Relaxed surfaces of NiFe2O4 (P4122)

Miller indices refer to the conventional cell with roughly a = 5.9 Å, c = 8.3 Å. A slab's termination, or an adsorbate's site, needn't be the most stable one. Unless it was free, the lattice is the bulk crystal's, which may come from another functional.

A (001) slab with OH added as an adsorbate (16 Fe, 1 H, 8 Ni and 33 O atoms, net moment 15 μB), relaxed in r2SCAN+U with the first 15 atoms held:
58
Lattice="8.3565 0 0 0 8.3565 0 0 0 22.497" pbc="T T F"
Fe 5.605 0.671 6.735
O 3.303 0.874 6.747
O 7.385 1.137 6.79
O 5.373 2.937 6.773
O 7.241 5.072 6.801
Ni 1.108 0.98 6.919
Ni 5.266 5.156 6.903
O 3.345 5.357 6.926
O 5.158 7.247 6.895
O 1.161 7.374 6.852
O 0.916 2.944 6.976
Fe 7.352 3.192 6.965
Fe 3.052 7.202 6.977
Fe 3.96 2.271 7.828
Fe 8.34 6.252 7.773
O 5.258 0.968 8.787
Ni 7.362 1.014 8.925
Fe 1.062 3.144 8.895
O 7.383 3.078 8.948
Ni 3.143 5.238 8.946
O 3.24 7.283 8.938
O 7.24 7.327 8.931
O 1.037 1.127 8.951
O 1.044 5.171 8.995
O 5.22 5.242 8.951
Fe 5.277 7.202 9.008
O 3.018 3.232 9.062
Fe 2.113 0.01 9.978
Fe 6.281 4.159 10.038
O 7.185 0.96 10.938
O 3.238 1.094 11.037
O 3.069 5.213 11.037
Fe 1.099 5.332 10.978
O 1.023 7.289 11.031
O 5.228 7.38 10.997
Fe 5.248 1.049 11.103
O 1.085 3.217 11.138
Ni 3.156 3.161 11.063
O 7.415 5.236 11.065
Ni 7.317 7.291 11.053
O 5.208 3.07 11.15
Fe 8.241 1.93 12.092
Fe 4.161 6.264 12.198
Fe 3.133 0.974 13.014
O 5.072 1.303 13.038
Fe 7.23 5.292 13.041
O 1.053 5.367 13.045
O 1.184 1.1 13.142
O 3.102 3.018 13.126
Ni 5.159 3.175 13.148
O 5.339 5.077 13.07
O 7.503 7.13 13.078
Ni 1.085 7.386 13.072
O 3.096 7.455 13.171
O 7.761 3.335 13.287
Fe 1.381 3.596 13.347
O 5.276 3.151 14.949
H 5.586 2.26 15.157

A (001) slab with O added as an adsorbate (16 Fe, 8 Ni and 33 O atoms, net moment 16 μB), relaxed in r2SCAN+U with the first 15 atoms held:
57
Lattice="8.3565 0 0 0 8.3565 0 0 0 22.497" pbc="T T F"
Fe 5.605 0.671 6.735
O 3.303 0.874 6.747
O 7.385 1.137 6.79
O 5.373 2.937 6.773
O 7.241 5.072 6.801
Ni 1.108 0.98 6.919
Ni 5.266 5.156 6.903
O 3.345 5.357 6.926
O 5.158 7.247 6.895
O 1.161 7.374 6.852
O 0.916 2.944 6.976
Fe 7.352 3.192 6.965
Fe 3.052 7.202 6.977
Fe 3.96 2.271 7.828
Fe 8.34 6.252 7.773
O 5.259 0.968 8.786
Ni 7.362 1.015 8.927
Fe 1.061 3.143 8.897
O 7.381 3.078 8.949
Ni 3.144 5.238 8.944
O 3.24 7.283 8.939
O 7.24 7.327 8.932
O 1.036 1.127 8.951
O 1.044 5.171 8.995
O 5.22 5.242 8.952
Fe 5.277 7.204 9.008
O 3.018 3.232 9.061
Fe 2.114 0.011 9.978
Fe 6.28 4.158 10.038
O 7.185 0.962 10.942
O 3.238 1.094 11.038
O 3.072 5.214 11.034
Fe 1.101 5.331 10.976
O 1.024 7.289 11.03
O 5.229 7.379 11
Fe 5.248 1.051 11.11
O 1.081 3.217 11.131
Ni 3.153 3.16 11.06
O 7.413 5.236 11.065
Ni 7.318 7.292 11.052
O 5.208 3.073 11.16
Fe 8.239 1.934 12.099
Fe 4.158 6.266 12.194
Fe 3.135 0.973 13.019
O 5.064 1.311 13.039
Fe 7.238 5.29 13.039
O 1.063 5.371 13.043
O 1.188 1.105 13.14
O 3.101 3.027 13.117
O 5.336 5.073 13.082
O 7.505 7.126 13.075
Ni 1.086 7.391 13.071
Ni 5.143 3.185 13.156
O 3.096 7.453 13.167
O 7.776 3.347 13.294
Fe 1.381 3.6 13.358
O 5.233 3.186 14.887

A (001) slab with O2H added as an adsorbate (16 Fe, 1 H, 8 Ni and 34 O atoms, net moment 15 μB), relaxed in r2SCAN+U with the first 15 atoms held:
59
Lattice="8.3565 0 0 0 8.3565 0 0 0 22.497" pbc="T T F"
Fe 5.605 0.671 6.735
O 3.303 0.874 6.747
O 7.385 1.137 6.79
O 5.373 2.937 6.773
O 7.241 5.072 6.801
Ni 1.108 0.98 6.919
Ni 5.266 5.156 6.903
O 3.345 5.357 6.926
O 5.158 7.247 6.895
O 1.161 7.374 6.852
O 0.916 2.944 6.976
Fe 7.352 3.192 6.965
Fe 3.052 7.202 6.977
Fe 3.96 2.271 7.828
Fe 8.34 6.252 7.773
O 5.258 0.966 8.773
Ni 7.36 1.015 8.92
Fe 1.066 3.141 8.891
O 7.391 3.079 8.948
Ni 3.144 5.237 8.949
O 3.236 7.284 8.94
O 7.241 7.327 8.928
O 1.038 1.128 8.955
O 1.045 5.169 9
O 5.218 5.245 8.95
Fe 5.275 7.208 9.006
O 3.019 3.228 9.072
Fe 2.117 0.016 9.985
Fe 6.282 4.158 10.032
O 7.181 0.951 10.925
O 3.067 5.213 11.049
Fe 1.097 5.334 10.978
O 1.03 7.29 11.039
Ni 7.316 7.293 11.044
O 5.224 7.381 10.99
O 3.235 1.1 11.051
Fe 5.247 1.053 11.131
O 5.219 3.07 11.136
Ni 3.173 3.165 11.082
O 7.413 5.245 11.062
O 1.092 3.218 11.177
Fe 8.207 1.906 12.108
Fe 4.155 6.286 12.192
Fe 3.15 0.985 13.031
O 5.074 1.273 13.047
Fe 7.244 5.313 13.033
O 5.337 5.132 13.106
O 1.019 5.345 13.068
O 7.508 7.156 13.074
Ni 1.085 7.391 13.08
O 1.187 1.132 13.163
O 3.125 3.029 13.178
Ni 5.225 3.194 13.17
O 7.671 3.319 13.25
O 3.085 7.457 13.189
Fe 1.369 3.558 13.298
O 5.321 3.19 15.079
H 5.388 5.008 15.452
O 6.011 4.268 15.573

A (001) slab with O2H added as an adsorbate (16 Fe, 1 H, 8 Ni and 34 O atoms, net moment 16.6 μB), relaxed in r2SCAN+U with the first 15 atoms held:
59
Lattice="8.3565 0 0 0 8.3565 0 0 0 22.497" pbc="T T F"
Fe 5.605 0.671 6.735
O 3.303 0.874 6.747
O 7.385 1.137 6.79
O 5.373 2.937 6.773
O 7.241 5.072 6.801
Ni 1.108 0.98 6.919
Ni 5.266 5.156 6.903
O 3.345 5.357 6.926
O 5.158 7.247 6.895
O 1.161 7.374 6.852
O 0.916 2.944 6.976
Fe 7.352 3.192 6.965
Fe 3.052 7.202 6.977
Fe 3.96 2.271 7.828
Fe 8.34 6.252 7.773
O 5.26 0.964 8.763
Ni 7.36 1.017 8.92
Fe 1.07 3.14 8.883
O 7.4 3.079 8.947
O 5.217 5.247 8.948
O 3.233 7.284 8.942
O 7.242 7.329 8.926
O 1.039 1.13 8.956
O 1.048 5.167 9.003
Ni 3.148 5.236 8.956
Fe 5.273 7.211 9.008
O 3.019 3.226 9.081
Fe 2.118 0.02 9.987
Fe 6.279 4.153 10.027
O 7.187 0.951 10.925
Fe 1.101 5.336 10.975
O 1.031 7.29 11.042
Ni 7.316 7.296 11.033
O 5.224 7.381 10.984
O 3.229 1.106 11.057
Fe 5.247 1.063 11.138
O 5.231 3.061 11.115
Ni 3.192 3.168 11.095
O 3.067 5.212 11.069
O 7.418 5.247 11.052
O 1.093 3.223 11.22
Fe 8.169 1.906 12.14
Fe 4.169 6.294 12.211
Fe 3.158 0.983 13.032
O 5.071 1.213 13.042
Fe 7.236 5.328 13.014
O 5.356 5.171 13.115
O 0.983 5.336 13.091
O 7.511 7.169 13.067
Ni 1.081 7.394 13.078
O 1.174 1.15 13.185
O 3.146 3.018 13.22
O 3.06 7.457 13.194
Ni 5.248 3.189 13.253
O 7.602 3.32 13.271
Fe 1.38 3.547 13.268
O 5.198 3.151 15.225
O 6.154 3.931 15.798
H 5.972 3.828 16.747

A (001) slab with O2H added as an adsorbate (16 Fe, 1 H, 8 Ni and 34 O atoms, net moment 15 μB), relaxed in r2SCAN+U with the first 15 atoms held:
59
Lattice="8.3565 0 0 0 8.3565 0 0 0 22.497" pbc="T T F"
Fe 5.605 0.671 6.735
O 3.303 0.874 6.747
O 7.385 1.137 6.79
O 5.373 2.937 6.773
O 7.241 5.072 6.801
Ni 1.108 0.98 6.919
Ni 5.266 5.156 6.903
O 3.345 5.357 6.926
O 5.158 7.247 6.895
O 1.161 7.374 6.852
O 0.916 2.944 6.976
Fe 7.352 3.192 6.965
Fe 3.052 7.202 6.977
Fe 3.96 2.271 7.828
Fe 8.34 6.252 7.773
O 5.258 0.967 8.774
Ni 7.361 1.016 8.919
Fe 1.066 3.141 8.89
O 7.392 3.079 8.948
O 5.218 5.243 8.95
O 3.236 7.283 8.94
O 7.24 7.328 8.925
O 1.038 1.13 8.952
O 1.048 5.168 8.998
Ni 3.147 5.235 8.952
Fe 5.274 7.206 9.007
O 3.02 3.226 9.076
Fe 2.119 0.019 9.982
Fe 6.281 4.156 10.033
O 7.182 0.955 10.923
Fe 1.101 5.341 10.973
O 1.03 7.294 11.031
Ni 7.317 7.295 11.037
O 5.224 7.378 10.99
O 3.234 1.103 11.051
Fe 5.246 1.051 11.123
O 5.219 3.069 11.14
Ni 3.173 3.164 11.088
O 3.069 5.209 11.057
O 7.419 5.244 11.053
O 1.092 3.215 11.188
Fe 8.193 1.896 12.13
Fe 4.167 6.275 12.209
Fe 3.15 0.975 13.028
O 5.074 1.269 13.035
Fe 7.237 5.323 13.022
O 5.354 5.117 13.094
O 1.016 5.357 13.061
O 7.506 7.164 13.062
Ni 1.085 7.393 13.073
O 1.184 1.119 13.164
O 3.117 3.019 13.213
Ni 5.205 3.188 13.18
O 3.083 7.453 13.184
O 7.682 3.324 13.273
Fe 1.361 3.569 13.271
O 5.33 3.107 15.076
O 4.571 4.056 15.708
H 3.767 3.565 15.946

A (001) slab with O2H added as an adsorbate (16 Fe, 1 H, 8 Ni and 34 O atoms, net moment 17 μB), relaxed in r2SCAN+U with the first 15 atoms held:
59
Lattice="8.3565 0 0 0 8.3565 0 0 0 22.497" pbc="T T F"
Fe 5.605 0.671 6.735
O 3.303 0.874 6.747
O 7.385 1.137 6.79
O 5.373 2.937 6.773
O 7.241 5.072 6.801
Ni 1.108 0.98 6.919
Ni 5.266 5.156 6.903
O 3.345 5.357 6.926
O 5.158 7.247 6.895
O 1.161 7.374 6.852
O 0.916 2.944 6.976
Fe 7.352 3.192 6.965
Fe 3.052 7.202 6.977
Fe 3.96 2.271 7.828
Fe 8.34 6.252 7.773
O 5.257 0.965 8.759
Ni 7.36 1.018 8.915
Fe 1.072 3.141 8.88
O 7.404 3.08 8.946
O 5.216 5.246 8.946
O 3.231 7.286 8.943
O 7.241 7.329 8.92
O 1.042 1.132 8.957
O 1.049 5.165 9.005
Ni 3.147 5.236 8.958
Fe 5.271 7.211 9.006
O 3.02 3.222 9.089
Fe 2.123 0.028 9.994
Fe 6.281 4.156 10.024
O 7.18 0.952 10.911
O 7.42 5.248 11.049
Fe 1.1 5.34 10.982
O 1.037 7.292 11.039
Ni 7.317 7.299 11.023
O 5.218 7.379 10.979
O 3.221 1.121 11.078
Fe 5.239 1.054 11.139
O 5.225 3.06 11.102
Ni 3.199 3.176 11.105
O 3.066 5.202 11.077
O 1.115 3.218 11.252
Fe 8.166 1.861 12.154
Fe 4.169 6.291 12.216
O 5.071 1.216 13.036
Fe 7.225 5.365 13.012
O 7.507 7.206 13.047
Fe 3.157 0.967 13.056
O 5.354 5.172 13.108
O 0.973 5.338 13.09
Ni 1.081 7.391 13.086
O 1.176 1.135 13.189
Ni 5.355 3.177 13.206
O 3.065 7.447 13.197
O 7.581 3.299 13.26
Fe 1.322 3.546 13.27
O 3.115 3.015 13.409
H 3.582 3.191 14.853
O 5.39 3.219 15.221
O 4.16 3.25 15.711

A (001) slab with O2H added as an adsorbate (16 Fe, 1 H, 8 Ni and 34 O atoms, net moment 15 μB), relaxed in r2SCAN+U with the first 15 atoms held:
59
Lattice="8.3565 0 0 0 8.3565 0 0 0 22.497" pbc="T T F"
Fe 5.605 0.671 6.735
O 3.303 0.874 6.747
O 7.385 1.137 6.79
O 5.373 2.937 6.773
O 7.241 5.072 6.801
Ni 1.108 0.98 6.919
Ni 5.266 5.156 6.903
O 3.345 5.357 6.926
O 5.158 7.247 6.895
O 1.161 7.374 6.852
O 0.916 2.944 6.976
Fe 7.352 3.192 6.965
Fe 3.052 7.202 6.977
Fe 3.96 2.271 7.828
Fe 8.34 6.252 7.773
O 5.26 0.965 8.768
Ni 7.359 1.017 8.925
Fe 1.068 3.14 8.891
O 7.393 3.078 8.944
O 5.217 5.245 8.945
O 3.237 7.282 8.941
O 7.241 7.328 8.928
O 1.037 1.129 8.953
O 1.045 5.167 9
Ni 3.147 5.235 8.951
Fe 5.275 7.21 9.002
O 3.021 3.226 9.081
Fe 2.116 0.018 9.982
Fe 6.276 4.151 10.019
O 7.185 0.965 10.935
O 3.233 1.102 11.048
Fe 1.105 5.332 10.974
O 1.027 7.284 11.025
Ni 7.318 7.301 11.039
O 5.228 7.37 10.987
Fe 5.248 1.05 11.144
O 5.22 3.082 11.138
Ni 3.165 3.162 11.097
O 3.077 5.212 11.06
O 7.397 5.241 11.064
O 1.079 3.227 11.184
Fe 8.207 1.921 12.131
Fe 4.158 6.299 12.194
Fe 3.138 0.982 13.028
O 5.064 1.248 13.031
Fe 7.263 5.324 13.012
O 1.168 1.087 13.141
Ni 5.229 3.174 13.149
O 1.025 5.378 13.053
O 7.5 7.163 13.066
Ni 1.081 7.398 13.067
O 3.074 3.005 13.212
O 5.33 5.166 13.227
O 3.085 7.448 13.184
O 7.732 3.342 13.335
Fe 1.356 3.596 13.336
H 5.021 5.007 14.631
O 5.166 3.23 15.126
O 4.951 4.465 15.544

A (001) slab with O2H added as an adsorbate (16 Fe, 1 H, 8 Ni and 34 O atoms, net moment 15 μB), relaxed in r2SCAN+U with the first 15 atoms held:
59
Lattice="8.3565 0 0 0 8.3565 0 0 0 22.497" pbc="T T F"
Fe 5.605 0.671 6.735
O 3.303 0.874 6.747
O 7.385 1.137 6.79
O 5.373 2.937 6.773
O 7.241 5.072 6.801
Ni 1.108 0.98 6.919
Ni 5.266 5.156 6.903
O 3.345 5.357 6.926
O 5.158 7.247 6.895
O 1.161 7.374 6.852
O 0.916 2.944 6.976
Fe 7.352 3.192 6.965
Fe 3.052 7.202 6.977
Fe 3.96 2.271 7.828
Fe 8.34 6.252 7.773
O 5.26 0.963 8.762
Ni 7.361 1.016 8.921
Fe 1.07 3.14 8.886
O 7.4 3.077 8.944
O 5.215 5.248 8.944
O 3.233 7.285 8.943
O 7.242 7.328 8.927
O 1.04 1.13 8.956
O 1.045 5.167 9.007
Ni 3.146 5.238 8.954
Fe 5.274 7.213 9.005
O 3.02 3.228 9.08
Fe 2.117 0.02 9.99
Fe 6.278 4.152 10.016
O 7.186 0.955 10.926
Fe 1.104 5.331 10.983
O 1.032 7.287 11.046
Ni 7.319 7.3 11.037
O 5.225 7.376 10.985
O 3.23 1.105 11.059
Fe 5.247 1.06 11.144
O 5.233 3.066 11.111
Ni 3.189 3.169 11.093
O 3.074 5.217 11.067
O 7.398 5.25 11.06
O 1.086 3.227 11.215
Fe 8.163 1.918 12.142
Fe 4.154 6.314 12.202
Fe 3.158 0.989 13.039
O 5.074 1.202 13.042
Fe 7.257 5.331 13.009
O 0.997 5.323 13.082
O 7.515 7.173 13.068
Ni 1.081 7.397 13.087
O 1.178 1.181 13.186
O 3.157 3.034 13.202
Ni 5.261 3.172 13.217
O 5.32 5.211 13.23
O 3.06 7.457 13.193
O 7.582 3.327 13.275
Fe 1.387 3.533 13.29
H 5.016 5.087 14.657
O 5.18 3.346 15.273
O 4.92 4.603 15.591

A (001) slab with OH added as an adsorbate (16 Fe, 1 H, 8 Ni and 33 O atoms, net moment 15 μB), relaxed in r2SCAN+U with the first 15 atoms held:
58
Lattice="8.3565 0 0 0 8.3565 0 0 0 22.497" pbc="T T F"
Fe 5.605 0.671 6.735
O 3.303 0.874 6.747
O 7.385 1.137 6.79
O 5.373 2.937 6.773
O 7.241 5.072 6.801
Ni 1.108 0.98 6.919
Ni 5.266 5.156 6.903
O 3.345 5.357 6.926
O 5.158 7.247 6.895
O 1.161 7.374 6.852
O 0.916 2.944 6.976
Fe 7.352 3.192 6.965
Fe 3.052 7.202 6.977
Fe 3.96 2.271 7.828
Fe 8.34 6.252 7.773
O 5.263 0.96 8.762
Ni 7.357 1.018 8.926
Fe 1.065 3.147 8.883
Ni 3.146 5.238 8.949
O 3.231 7.287 8.94
O 7.243 7.321 8.943
O 1.033 1.13 8.955
O 7.397 3.086 8.955
O 1.035 5.169 9.002
O 5.231 5.25 8.952
Fe 5.27 7.21 9.001
O 3.012 3.228 9.065
Fe 2.11 0.017 9.985
Fe 6.304 4.184 10.052
O 7.187 0.936 10.941
O 3.226 1.105 11.049
O 5.214 3.046 11.048
O 3.065 5.209 11.025
Fe 1.084 5.331 10.987
O 1.013 7.295 11.039
Ni 7.308 7.274 11.039
O 5.224 7.382 10.98
Fe 5.244 1.044 11.131
Ni 3.169 3.166 11.07
O 1.099 3.214 11.186
O 7.423 5.235 11.167
Fe 8.223 1.937 12.078
Fe 4.15 6.281 12.185
Fe 3.148 0.992 13.026
O 5.073 1.262 13.039
O 1.103 5.358 13.017
Ni 5.204 3.216 13.076
O 5.323 5.146 13.061
O 7.488 7.107 13.056
Ni 1.098 7.386 13.067
O 1.157 1.111 13.155
O 3.126 3.022 13.221
O 7.642 3.347 13.245
Fe 7.257 5.312 13.22
O 3.072 7.469 13.174
Fe 1.368 3.592 13.336
O 7.429 5.36 15.04
H 7.11 6.213 15.356

A (001) slab with OH added as an adsorbate (16 Fe, 1 H, 8 Ni and 33 O atoms, net moment 13 μB), relaxed in r2SCAN+U with the first 15 atoms held:
58
Lattice="8.3565 0 0 0 8.3565 0 0 0 22.497" pbc="T T F"
Fe 5.605 0.671 6.735
O 3.303 0.874 6.747
O 7.385 1.137 6.79
O 5.373 2.937 6.773
O 7.241 5.072 6.801
Ni 1.108 0.98 6.919
Ni 5.266 5.156 6.903
O 3.345 5.357 6.926
O 5.158 7.247 6.895
O 1.161 7.374 6.852
O 0.916 2.944 6.976
Fe 7.352 3.192 6.965
Fe 3.052 7.202 6.977
Fe 3.96 2.271 7.828
Fe 8.34 6.252 7.773
O 5.258 0.96 8.76
Ni 7.356 1.014 8.913
Fe 1.071 3.142 8.883
O 3.232 7.282 8.941
O 7.239 7.32 8.924
O 1.037 1.129 8.958
O 7.4 3.088 8.954
O 1.044 5.17 9.004
Ni 3.152 5.237 8.961
O 5.228 5.249 8.956
Fe 5.272 7.21 8.998
O 3.018 3.231 9.075
Fe 2.118 0.016 9.987
Fe 6.304 4.18 10.053
O 7.171 0.929 10.909
Fe 1.087 5.337 10.973
O 1.025 7.296 11.042
Ni 7.304 7.27 11.03
O 5.211 7.384 10.979
Fe 5.237 1.049 11.132
O 3.223 1.109 11.059
O 5.214 3.051 11.056
Ni 3.177 3.175 11.09
O 3.069 5.218 11.084
O 7.431 5.237 11.148
O 1.105 3.218 11.183
Fe 8.215 1.916 12.035
Fe 4.198 6.291 12.209
Fe 3.149 0.989 13.034
O 5.064 1.262 13.042
O 0.925 5.322 13.037
O 7.473 7.112 13.006
Ni 5.29 3.211 13.085
O 5.464 5.149 13.053
Ni 1.066 7.393 13.075
O 1.166 1.155 13.164
O 3.121 3.056 13.226
O 7.572 3.282 13.184
Fe 7.319 5.305 13.158
O 3.066 7.452 13.178
Fe 1.33 3.521 13.327
O 7.366 5.329 14.945
H 6.98 6.175 15.217

A (001) slab with OH added as an adsorbate (16 Fe, 1 H, 8 Ni and 33 O atoms, net moment 15 μB), relaxed in r2SCAN+U with the first 15 atoms held:
58
Lattice="8.3565 0 0 0 8.3565 0 0 0 22.497" pbc="T T F"
Fe 5.605 0.671 6.735
O 3.303 0.874 6.747
O 7.385 1.137 6.79
O 5.373 2.937 6.773
O 7.241 5.072 6.801
Ni 1.108 0.98 6.919
Ni 5.266 5.156 6.903
O 3.345 5.357 6.926
O 5.158 7.247 6.895
O 1.161 7.374 6.852
O 0.916 2.944 6.976
Fe 7.352 3.192 6.965
Fe 3.052 7.202 6.977
Fe 3.96 2.271 7.828
Fe 8.34 6.252 7.773
O 5.262 0.959 8.764
Ni 7.357 1.017 8.926
Fe 1.065 3.147 8.883
Ni 3.147 5.238 8.949
O 3.231 7.287 8.94
O 7.243 7.322 8.941
O 1.033 1.131 8.955
O 7.396 3.086 8.955
O 1.036 5.169 9.002
O 5.232 5.25 8.952
Fe 5.269 7.211 9.002
O 3.012 3.228 9.065
Fe 2.111 0.018 9.984
Fe 6.305 4.185 10.051
O 7.187 0.937 10.941
O 5.213 3.049 11.049
O 3.07 5.211 11.024
Fe 1.086 5.331 10.986
O 1.012 7.298 11.038
Ni 7.31 7.274 11.034
O 5.225 7.383 10.983
Fe 5.244 1.046 11.132
O 3.225 1.107 11.051
Ni 3.169 3.168 11.07
O 1.1 3.215 11.183
O 7.423 5.237 11.164
Fe 8.223 1.942 12.075
Fe 4.152 6.281 12.187
Fe 3.144 0.992 13.027
O 5.069 1.263 13.04
O 1.114 5.359 13.007
Ni 5.2 3.216 13.077
O 5.327 5.146 13.065
O 7.49 7.105 13.053
Ni 1.099 7.388 13.063
O 1.154 1.113 13.155
O 3.123 3.023 13.226
O 7.639 3.351 13.246
Fe 7.253 5.313 13.22
O 3.071 7.469 13.175
Fe 1.366 3.597 13.341
O 7.475 5.362 15.039
H 7.284 6.255 15.352

A (001) slab with O added as an adsorbate (16 Fe, 8 Ni and 33 O atoms, net moment 14 μB), relaxed in r2SCAN+U with the first 15 atoms held:
57
Lattice="8.3565 0 0 0 8.3565 0 0 0 22.497" pbc="T T F"
Fe 5.605 0.671 6.735
O 3.303 0.874 6.747
O 7.385 1.137 6.79
O 5.373 2.937 6.773
O 7.241 5.072 6.801
Ni 1.108 0.98 6.919
Ni 5.266 5.156 6.903
O 3.345 5.357 6.926
O 5.158 7.247 6.895
O 1.161 7.374 6.852
O 0.916 2.944 6.976
Fe 7.352 3.192 6.965
Fe 3.052 7.202 6.977
Fe 3.96 2.271 7.828
Fe 8.34 6.252 7.773
O 5.263 0.959 8.763
Ni 7.357 1.018 8.928
Fe 1.064 3.146 8.884
Ni 3.147 5.238 8.948
O 3.232 7.287 8.94
O 7.243 7.322 8.941
O 1.032 1.131 8.954
O 7.395 3.088 8.954
O 1.032 5.168 9.006
O 5.233 5.249 8.951
Fe 5.27 7.21 9.003
O 3.011 3.227 9.064
Fe 2.11 0.018 9.984
Fe 6.303 4.184 10.049
O 7.189 0.941 10.943
O 5.214 3.045 11.042
O 3.075 5.209 11.019
Fe 1.096 5.336 10.989
O 1.015 7.299 11.041
Ni 7.312 7.281 11.038
O 5.226 7.38 10.983
Fe 5.243 1.041 11.129
O 3.224 1.105 11.05
Ni 3.172 3.165 11.069
O 1.093 3.216 11.192
O 7.418 5.241 11.177
Fe 8.214 1.941 12.091
Fe 4.149 6.281 12.191
Fe 3.145 0.985 13.028
O 5.07 1.255 13.034
O 1.137 5.35 13
Ni 5.205 3.205 13.071
O 5.314 5.132 13.057
O 7.498 7.1 13.054
Ni 1.096 7.381 13.078
O 1.155 1.131 13.166
O 3.134 3.02 13.214
Fe 7.234 5.308 13.178
O 3.068 7.468 13.175
O 7.608 3.361 13.258
Fe 1.382 3.591 13.328
O 7.475 5.393 14.937

A (001) slab with O added as an adsorbate (16 Fe, 8 Ni and 33 O atoms, net moment 14 μB), relaxed in r2SCAN+U with the first 15 atoms held:
57
Lattice="8.3565 0 0 0 8.3565 0 0 0 22.497" pbc="T T F"
Fe 5.605 0.671 6.735
O 3.303 0.874 6.747
O 7.385 1.137 6.79
O 5.373 2.937 6.773
O 7.241 5.072 6.801
Ni 1.108 0.98 6.919
Ni 5.266 5.156 6.903
O 3.345 5.357 6.926
O 5.158 7.247 6.895
O 1.161 7.374 6.852
O 0.916 2.944 6.976
Fe 7.352 3.192 6.965
Fe 3.052 7.202 6.977
Fe 3.96 2.271 7.828
Fe 8.34 6.252 7.773
O 5.257 0.962 8.765
Ni 7.359 1.014 8.912
Fe 1.073 3.145 8.879
O 3.23 7.284 8.941
O 7.239 7.322 8.922
O 1.039 1.129 8.958
O 7.405 3.084 8.952
O 1.048 5.171 9.002
Ni 3.149 5.239 8.964
O 5.223 5.25 8.952
Fe 5.269 7.206 8.997
O 3.019 3.232 9.074
Fe 2.116 0.015 9.99
Fe 6.312 4.188 10.048
O 7.174 0.92 10.91
Fe 1.058 5.33 10.979
O 1.02 7.296 11.048
Ni 7.307 7.259 11.016
O 5.213 7.381 10.977
O 3.224 1.112 11.054
Fe 5.238 1.053 11.112
O 5.217 3.057 11.052
Ni 3.181 3.18 11.089
O 3.06 5.221 11.089
O 7.431 5.241 11.122
O 1.11 3.223 11.192
Fe 8.219 1.911 12.035
Fe 4.189 6.295 12.207
Fe 3.162 1.001 13.034
O 5.074 1.264 13.025
O 7.461 7.125 13.004
Ni 5.32 3.207 13.074
O 5.459 5.159 13.067
O 0.926 5.338 13.059
Ni 1.082 7.407 13.073
O 1.174 1.144 13.155
O 3.122 3.055 13.225
O 7.574 3.272 13.177
O 3.069 7.463 13.171
Fe 1.331 3.532 13.323
Fe 7.297 5.363 13.276
O 7.38 5.31 14.887

A (001) slab (16 Fe, 8 Ni and 32 O atoms, net moment 16 μB), relaxed in r2SCAN+U with the first 15 atoms held:
56
Lattice="8.3565 0 0 0 8.3565 0 0 0 22.497" pbc="T T F"
Fe 5.605 0.671 6.735
O 3.303 0.874 6.747
O 7.385 1.137 6.79
O 5.373 2.937 6.773
O 7.241 5.072 6.801
Ni 1.108 0.98 6.919
Ni 5.266 5.156 6.903
O 3.345 5.357 6.926
O 5.158 7.247 6.895
O 1.161 7.374 6.852
O 0.916 2.944 6.976
Fe 7.352 3.192 6.965
Fe 3.052 7.202 6.977
Fe 3.96 2.271 7.828
Fe 8.34 6.252 7.773
O 5.26 0.962 8.767
Ni 7.364 1.015 8.922
Fe 1.068 3.14 8.883
O 7.404 3.078 8.941
O 5.214 5.251 8.94
O 3.231 7.286 8.943
O 7.243 7.328 8.928
O 1.041 1.128 8.956
O 1.043 5.168 9.011
Ni 3.142 5.24 8.957
Fe 5.273 7.21 9.009
O 3.013 3.229 9.072
Fe 2.114 0.016 9.994
Fe 6.292 4.168 10.006
O 7.191 0.956 10.927
O 5.218 3.057 11.044
Fe 1.095 5.33 10.992
Ni 7.321 7.301 11.043
O 5.222 7.374 10.989
Fe 5.247 1.045 11.117
O 3.226 1.106 11.059
Ni 3.185 3.169 11.077
O 3.065 5.213 11.073
O 7.409 5.255 11.057
O 1.036 7.289 11.06
O 1.084 3.224 11.232
Fe 8.14 1.914 12.173
Fe 4.162 6.29 12.228
Fe 3.174 0.992 13.036
O 5.093 1.241 13.025
Fe 7.232 5.339 13.023
Ni 5.287 3.204 13.081
O 5.34 5.167 13.149
O 0.976 5.293 13.105
O 7.524 7.184 13.074
Ni 1.088 7.386 13.098
O 1.192 1.238 13.225
O 3.205 3.043 13.211
O 3.063 7.468 13.201
O 7.475 3.308 13.251
Fe 1.426 3.513 13.266

A (001) slab with O2H added as an adsorbate (16 Fe, 1 H, 8 Ni and 34 O atoms, net moment 17 μB), relaxed in r2SCAN+U with the first 15 atoms held:
59
Lattice="8.3565 0 0 0 8.3565 0 0 0 22.497" pbc="T T F"
Fe 5.605 0.671 6.735
O 3.303 0.874 6.747
O 7.385 1.137 6.79
O 5.373 2.937 6.773
O 7.241 5.072 6.801
Ni 1.108 0.98 6.919
Ni 5.266 5.156 6.903
O 3.345 5.357 6.926
O 5.158 7.247 6.895
O 1.161 7.374 6.852
O 0.916 2.944 6.976
Fe 7.352 3.192 6.965
Fe 3.052 7.202 6.977
Fe 3.96 2.271 7.828
Fe 8.34 6.252 7.773
O 5.259 0.963 8.771
Ni 7.365 1.015 8.918
Fe 1.066 3.14 8.883
O 7.404 3.081 8.944
O 5.218 5.249 8.945
O 3.232 7.285 8.942
O 7.243 7.324 8.928
O 1.042 1.127 8.954
O 1.036 5.167 9.017
Ni 3.139 5.24 8.957
Fe 5.276 7.204 9.002
O 3.011 3.229 9.071
Fe 2.113 0.015 9.992
Fe 6.309 4.181 10.023
O 7.19 0.952 10.913
O 5.215 3.071 11.046
Fe 1.064 5.322 11
Ni 7.32 7.294 11.047
O 5.218 7.373 10.982
O 3.227 1.107 11.055
Fe 5.249 1.053 11.093
Ni 3.184 3.172 11.077
O 3.054 5.213 11.067
O 7.399 5.255 11.109
O 1.043 7.285 11.063
O 1.088 3.221 11.237
Fe 8.14 1.891 12.172
Fe 4.14 6.305 12.19
Fe 3.191 0.999 13.033
O 5.107 1.234 13.005
Ni 5.311 3.193 13.073
O 0.993 5.283 13.125
O 7.54 7.224 13.055
Ni 1.101 7.399 13.101
O 1.212 1.252 13.231
O 3.223 3.048 13.211
O 7.452 3.277 13.221
O 5.298 5.196 13.224
Fe 7.292 5.364 13.155
O 3.075 7.469 13.198
Fe 1.433 3.493 13.268
H 5.309 5.42 14.605
O 7.025 5.382 15.308
O 5.745 5.476 15.597
